Computed properties of InYPd5AsP (P4mm)

This crystal was built from MgYPd5P2 (P4/mmm; itself a constructed crystal) by replacing 50% of the P by As in an ordered pattern, then replacing Mg by In.

Structure relaxed by r2SCAN in the program VASP. Also run on that structure: the hybrid HSE06 (VASP). Relaxed separately: PBEsol (VASP) and the machine-learned potential MACE-MPA-0.

Computing times, on virtual CPUs of a shared Intel Xeon server
Method | k-points | One run
r2SCAN (VASP) | 8×8×4 | not given
r2SCAN (GPAW) | 8×8×4 | 3.7 min on 8 CPUs
PBEsol (VASP) | 8×8×4 | not given
r2SCAN-L (VASP) | 8×8×4 | not given
rSCAN (VASP) | 8×8×4 | not given
HSE06 (VASP) | 8×8×4 | not given
MACE-MPA-0 | n/a | under 1 s on 1 CPU
One run is the wall time to compute the 9-atom cell from scratch, at fixed geometry with those k-points, plus any analysis of its bands, orbitals and charges, which differs between methods. HSE06 (VASP) takes its exact exchange from every second k-point along each axis.

The formation energy's elemental references include orthorhombic P. HSE06 tends to make a metal's bands too wide and its moments too large, so a GGA is often nearer to measurement. The density of states is a broadened average over interpolated bands, and can be 20% or more from the value at the Fermi level itself.

The crystal is tetragonal (P4mm). Its primitive cell in POSCAR format:
InYPd5AsP
1.0
4.1538 0 0
0 4.1538 0
0 0 8.7521
In As P Y Pd
1 1 1 1 5
Direct
0 0 0.5003
0.5 0.5 0.126
0.5 0.5 0.8565
0 0 0.9973
0.5 0.5 0.5041
0 0.5 0.2786
0 0.5 0.7294
0.5 0 0.2786
0.5 0 0.7294

Formation energy (eV/atom): r2SCAN gives −0.802, PBEsol gives −0.783, MACE-MPA-0 gives −0.751
Volume per atom (Å³): r2SCAN gives 16.78, PBEsol gives 16.37, MACE-MPA-0 gives 16.95
Bulk modulus (GPa): MACE-MPA-0 gives 110
Density of states at E_F (states/eV per atom): r2SCAN gives 0.40, HSE06 gives 0.28, PBEsol gives 0.43

It has no band gap in r2SCAN, and the states at the Fermi level are mainly Pd d. It has none in HSE06 either.

At 0 K, MACE-MPA-0 finds no imaginary vibration in a supercell of 36 atoms.